Relaxed structures: Fm-3m BaSe(100) on Amm2 BaTiO3(100)

4 cells of BaSe(100) on 5 of BaTiO3(100), with [01-1] along [031]; the film is strained by −3.9% and −4.1% in the plane and +1.4% along its normal. The learned potential PET-MAD placed the film on the substrate, for up to three pairs of terminations. DFT then relaxed up to 6 Å on each side of the interface, with the rest of the substrate held and the rest of the film rigid, and the same atoms of each slab alone.

The interface (49 Ba, 75 O, 24 Se and 25 Ti atoms), relaxed in r2SCAN+rVV10:
173
Lattice="-8.0162 4.0134 0 -4.0345 -8.0268 0 0 0 50.4" pbc="T T F"
O -5.98 -5.962 6.505
O -9.983 -1.949 6.505
O -5.97 -1.949 6.505
O -1.956 -1.949 6.505
O -5.959 2.065 6.505
Ba -8.033 -4.016 6.552
Ba -4.02 -4.016 6.552
Ba -8.022 -0.002 6.552
Ba -4.009 -0.002 6.552
Ba -8.012 4.011 6.552
Ti -6.064 -6.054 8.397
O -7.977 -5.98 8.412
O -3.964 -5.98 8.412
O -10.003 -3.945 8.412
O -5.99 -3.945 8.412
Ti -10.067 -2.04 8.397
O -7.966 -1.967 8.412
Ti -6.053 -2.04 8.397
O -3.953 -1.967 8.412
Ti -2.04 -2.04 8.397
O -9.992 0.068 8.412
O -5.979 0.068 8.412
O -1.966 0.068 8.412
O -7.956 2.046 8.412
Ti -6.043 1.973 8.397
O -5.981 -5.965 10.44
Ba -12.045 -4.01 10.448
Ba -8.031 -4.01 10.448
Ba -4.018 -4.01 10.448
O -9.984 -1.951 10.44
O -5.971 -1.951 10.44
O -1.958 -1.951 10.44
Ba -8.021 0.003 10.448
Ba -4.007 0.003 10.448
O -5.96 2.062 10.44
Ti -6.077 -6.061 12.41
O -7.961 -5.971 12.41
O -3.948 -5.971 12.41
O -9.995 -3.932 12.41
O -5.982 -3.932 12.41
Ti -10.08 -2.048 12.41
O -7.951 -1.958 12.41
Ti -6.067 -2.048 12.41
O -3.937 -1.958 12.41
Ti -2.054 -2.048 12.41
O -9.985 0.081 12.41
O -5.971 0.081 12.41
O -1.958 0.081 12.41
Ti -6.056 1.965 12.41
O -7.94 2.055 12.41
O -5.981 -5.965 14.396
Ba -12.045 -4.008 14.396
Ba -8.032 -4.008 14.396
Ba -4.019 -4.008 14.396
O -9.984 -1.952 14.396
O -5.97 -1.952 14.396
O -1.957 -1.952 14.396
Ba -8.022 0.005 14.396
Ba -4.008 0.005 14.396
O -5.96 2.062 14.396
Ti -6.077 -6.061 16.382
O -7.961 -5.971 16.382
O -3.948 -5.971 16.382
O -9.995 -3.932 16.382
O -5.982 -3.932 16.382
Ti -10.08 -2.048 16.382
O -7.951 -1.958 16.382
Ti -6.067 -2.048 16.382
O -3.937 -1.958 16.382
Ti -2.054 -2.048 16.382
O -9.985 0.081 16.382
O -5.971 0.081 16.382
O -1.958 0.081 16.382
Ti -6.056 1.965 16.382
O -7.94 2.055 16.382
O -5.981 -5.965 18.367
Ba -12.045 -4.008 18.367
Ba -8.032 -4.008 18.367
Ba -4.019 -4.008 18.367
O -9.984 -1.952 18.367
O -5.97 -1.952 18.367
O -1.957 -1.952 18.367
Ba -8.022 0.005 18.367
Ba -4.008 0.005 18.367
O -5.96 2.062 18.367
Ti -6.098 -6.081 20.288
O -7.963 -5.98 20.316
O -5.986 -3.919 20.324
Ti -6.111 -2.071 20.325
O -1.937 0.089 20.345
O -3.942 -5.952 20.354
O -9.995 -3.906 20.39
Ti -10.113 -2.052 20.36
O -7.948 -1.95 20.363
Ti -2.033 -2.044 20.354
O -3.899 -1.945 20.362
O -9.967 0.111 20.358
O -5.969 0.076 20.355
Ti -6.043 1.928 20.384
O -7.918 2.064 20.379
O -6.04 -5.936 22.227
Ba -4 -3.927 22.34
O -5.969 -1.997 22.328
Ba -3.966 -0.055 22.349
O -10.005 -1.875 22.364
O -1.931 -1.931 22.422
Ba -8.038 0.055 22.415
O -5.888 1.999 22.373
Ba -8.153 -3.99 22.451
Ba -7.915 3.926 22.501
Ti -6.045 -6.02 24.021
O -4.059 -5.872 24.135
O -5.987 -3.969 24.238
Ti -6.18 -2.139 24.189
O -1.915 0.172 24.244
O -7.902 -5.947 24.332
Ti -10.252 -1.88 24.29
O -7.932 -1.862 24.309
O -5.887 -0.127 24.259
Ti -2.095 -1.949 24.42
Ti -5.849 1.64 24.4
O -3.876 -1.967 24.522
O -9.86 0.211 24.462
O -7.593 2.003 24.523
O -10.012 -3.61 24.552
Ba -8.241 -0.165 26.713
Ba -10.391 -4.165 27.149
Se -1.43 -1.262 27.054
Ba -6.354 -6.167 27.234
Se -3.21 -5.224 27.176
Se -5.314 0.936 27.16
Se -7.29 -3.136 27.312
Ba -4.338 -2.237 27.305
Se -6.32 -6.211 30.449
Ba -3.275 -5.196 30.493
Se -10.359 -4.199 30.517
Ba -7.349 -3.167 30.529
Ba -1.297 -1.215 30.483
Se -8.309 -0.165 30.491
Ba -5.332 0.83 30.502
Se -4.311 -2.184 30.555
Ba -6.329 -6.202 33.845
Se -3.316 -5.199 33.845
Ba -10.337 -4.195 33.845
Se -7.325 -3.192 33.845
Ba -4.312 -2.189 33.845
Se -1.299 -1.185 33.845
Ba -8.32 -0.182 33.845
Se -5.307 0.821 33.845
Se -6.329 -6.202 37.195
Ba -3.316 -5.199 37.195
Se -10.337 -4.195 37.195
Ba -7.325 -3.192 37.195
Se -4.312 -2.189 37.195
Ba -1.299 -1.185 37.195
Se -8.32 -0.182 37.195
Ba -5.307 0.821 37.195
Ba -6.327 -6.199 40.55
Ba -10.335 -4.192 40.55
Ba -4.309 -2.185 40.55
Ba -8.318 -0.179 40.55
Se -3.312 -5.193 40.55
Se -7.32 -3.187 40.55
Se -1.295 -1.18 40.55
Se -5.303 0.827 40.55
Ba -3.313 -5.197 43.839
Ba -7.321 -3.19 43.839
Ba -1.296 -1.183 43.839
Ba -5.304 0.824 43.839
Se -6.324 -6.199 43.853
Se -10.332 -4.192 43.853
Se -4.307 -2.186 43.853
Se -8.315 -0.179 43.853

The strained slab of Fm-3m BaSe(100) alone (24 Ba and 24 Se atoms), relaxed in r2SCAN+rVV10:
48
Lattice="-8.0162 4.0134 0 -4.0345 -8.0268 0 0 0 30.24" pbc="T T F"
Ba -6.341 -6.226 6.803
Se -3.327 -5.222 6.788
Ba -10.349 -4.219 6.803
Se -7.335 -3.215 6.788
Ba -4.323 -2.212 6.803
Se -1.31 -1.208 6.788
Ba -8.332 -0.206 6.803
Se -5.318 0.798 6.788
Se -6.342 -6.224 10.089
Ba -3.331 -5.222 10.089
Se -10.351 -4.217 10.089
Ba -7.339 -3.215 10.089
Se -4.325 -2.211 10.089
Ba -1.313 -1.209 10.089
Se -8.333 -0.204 10.089
Ba -5.322 0.798 10.089
Ba -6.344 -6.228 13.444
Se -3.332 -5.224 13.444
Ba -10.352 -4.221 13.444
Se -7.34 -3.218 13.444
Ba -4.327 -2.215 13.444
Se -1.314 -1.211 13.444
Ba -8.335 -0.208 13.444
Se -5.323 0.795 13.444
Se -6.344 -6.228 16.793
Ba -3.332 -5.224 16.793
Se -10.352 -4.221 16.793
Ba -7.34 -3.218 16.793
Se -4.327 -2.215 16.793
Ba -1.314 -1.211 16.793
Se -8.335 -0.208 16.793
Ba -5.323 0.795 16.793
Ba -6.342 -6.224 20.148
Se -3.327 -5.219 20.149
Ba -10.35 -4.218 20.148
Se -7.335 -3.213 20.149
Ba -4.325 -2.211 20.148
Se -1.31 -1.206 20.149
Ba -8.333 -0.204 20.148
Se -5.318 0.801 20.149
Ba -3.328 -5.223 23.437
Ba -7.336 -3.216 23.437
Ba -1.311 -1.209 23.437
Ba -5.319 0.798 23.437
Se -6.34 -6.225 23.452
Se -10.348 -4.218 23.452
Se -4.322 -2.212 23.452
Se -8.33 -0.205 23.452

The interface (49 Ba, 75 O, 24 Se and 25 Ti atoms), relaxed in r2SCAN+rVV10:
173
Lattice="-8.0162 4.0134 0 -4.0345 -8.0268 0 0 0 51.2" pbc="T T F"
O -7.891 -5.929 6.667
O -3.878 -5.929 6.667
O -9.95 -3.867 6.668
O -5.936 -3.867 6.668
O -7.881 -1.916 6.667
O -3.867 -1.916 6.667
O -9.939 0.146 6.668
O -5.926 0.146 6.668
O -1.912 0.146 6.668
O -7.87 2.098 6.667
Ti -6.092 -6.077 6.788
Ti -10.095 -2.063 6.788
Ti -6.081 -2.063 6.788
Ti -2.068 -2.063 6.788
Ti -6.071 1.95 6.788
Ba -12.043 -4.007 8.585
Ba -8.029 -4.007 8.585
Ba -4.016 -4.007 8.585
Ba -8.018 0.006 8.585
Ba -4.005 0.006 8.585
O -5.973 -5.959 8.667
O -9.976 -1.945 8.667
O -5.963 -1.945 8.667
O -1.949 -1.945 8.667
O -5.952 2.068 8.667
Ti -6.096 -6.079 10.669
O -7.94 -5.962 10.653
O -3.927 -5.962 10.653
O -9.984 -3.913 10.654
O -5.971 -3.913 10.654
Ti -10.099 -2.066 10.669
Ti -6.086 -2.066 10.669
Ti -2.073 -2.066 10.669
O -7.93 -1.949 10.653
O -3.916 -1.949 10.653
O -9.974 0.1 10.654
O -5.96 0.1 10.654
O -1.947 0.1 10.654
Ti -6.075 1.947 10.669
O -7.919 2.064 10.653
O -5.981 -5.965 12.634
Ba -12.045 -4.008 12.634
Ba -8.032 -4.008 12.634
Ba -4.019 -4.008 12.634
O -9.984 -1.952 12.634
O -5.97 -1.952 12.634
O -1.957 -1.952 12.634
Ba -8.022 0.005 12.634
Ba -4.008 0.005 12.634
O -5.96 2.062 12.634
Ti -6.077 -6.061 14.62
O -7.961 -5.971 14.62
O -3.948 -5.971 14.62
O -9.995 -3.932 14.62
O -5.982 -3.932 14.62
Ti -10.08 -2.048 14.62
O -7.951 -1.958 14.62
Ti -6.067 -2.048 14.62
O -3.937 -1.958 14.62
Ti -2.054 -2.048 14.62
O -9.985 0.081 14.62
O -5.971 0.081 14.62
O -1.958 0.081 14.62
Ti -6.056 1.965 14.62
O -7.94 2.055 14.62
O -5.981 -5.965 16.606
Ba -12.045 -4.008 16.606
Ba -8.032 -4.008 16.606
Ba -4.019 -4.008 16.606
O -9.984 -1.952 16.606
O -5.97 -1.952 16.606
O -1.957 -1.952 16.606
Ba -8.022 0.005 16.606
Ba -4.008 0.005 16.606
O -5.96 2.062 16.606
Ti -6.077 -6.061 18.592
O -7.961 -5.971 18.592
O -3.948 -5.971 18.592
O -9.995 -3.932 18.592
O -5.982 -3.932 18.592
Ti -10.08 -2.048 18.592
O -7.951 -1.958 18.592
Ti -6.067 -2.048 18.592
O -3.937 -1.958 18.592
Ti -2.054 -2.048 18.592
O -9.985 0.081 18.592
O -5.971 0.081 18.592
O -1.958 0.081 18.592
Ti -6.056 1.965 18.592
O -7.94 2.055 18.592
O -5.983 -5.955 20.547
Ba -12.036 -4.011 20.553
Ba -8.04 -4.01 20.555
Ba -4.019 -4.012 20.554
O -5.98 -1.955 20.615
O -1.964 -1.952 20.558
O -9.976 -1.949 20.552
Ba -8.023 0.023 20.555
Ba -4 0.005 20.552
O -5.959 2.047 20.571
O -7.982 -5.982 22.546
O -1.981 -3.939 22.54
Ti -6.076 -6.078 22.597
O -3.975 -5.978 22.564
O -9.998 -3.935 22.602
O -5.999 -3.921 22.623
Ti -10.075 -1.996 22.603
O -7.955 -1.954 22.601
Ti -6.072 -2.019 22.585
O -3.975 -1.972 22.631
Ti -2.048 -2.042 22.607
O -5.969 0.046 22.626
O -1.965 0.046 22.551
O -7.924 2.05 22.6
Ti -6.002 1.968 22.618
O -6.006 -6.029 24.449
Ba -11.988 -4.007 24.417
Ba -8.057 -3.984 24.447
Ba -4.105 -4.043 24.462
O -1.931 -1.965 24.474
O -10.014 -1.862 24.455
Ba -3.961 -0.06 24.488
Ba -8.026 0.08 24.472
O -5.872 2.062 24.52
O -6.052 -1.965 24.699
Ba -6.498 -1.99 27.41
Se -5.559 -4.978 27.83
Se -9.587 -3.029 27.809
Ba -4.613 2.026 27.818
Se -3.555 -0.974 27.884
Se -7.595 1.014 27.875
Ba -2.532 -4.018 27.971
Ba -0.584 0.029 28.101
Se -4.566 2.02 31.144
Ba -5.606 -4.966 31.168
Se -2.572 -4.003 31.191
Ba -9.556 -2.996 31.163
Se -6.582 -1.988 31.172
Ba -3.604 -0.993 31.193
Se -0.557 0.021 31.248
Ba -7.561 0.991 31.191
Se -5.591 -5.002 34.532
Ba -2.578 -3.998 34.532
Se -9.599 -2.995 34.532
Ba -6.586 -1.992 34.532
Se -3.573 -0.988 34.532
Ba -0.561 0.015 34.532
Se -7.581 1.019 34.532
Ba -4.569 2.022 34.532
Ba -5.591 -5.002 37.881
Se -2.578 -3.998 37.881
Ba -9.599 -2.995 37.881
Se -6.586 -1.992 37.881
Ba -3.573 -0.988 37.881
Se -0.561 0.015 37.881
Ba -7.581 1.019 37.881
Se -4.569 2.022 37.881
Se -5.586 -4.996 41.237
Ba -2.575 -3.995 41.236
Se -9.594 -2.99 41.237
Ba -6.583 -1.988 41.236
Se -3.569 -0.983 41.237
Ba -0.558 0.019 41.236
Se -7.577 1.024 41.237
Ba -4.566 2.025 41.236
Ba -5.587 -5 44.525
Se -2.573 -3.995 44.54
Ba -9.595 -2.993 44.525
Se -6.581 -1.989 44.54
Ba -3.57 -0.986 44.525
Se -0.556 0.018 44.54
Ba -7.578 1.021 44.525
Se -4.564 2.025 44.54
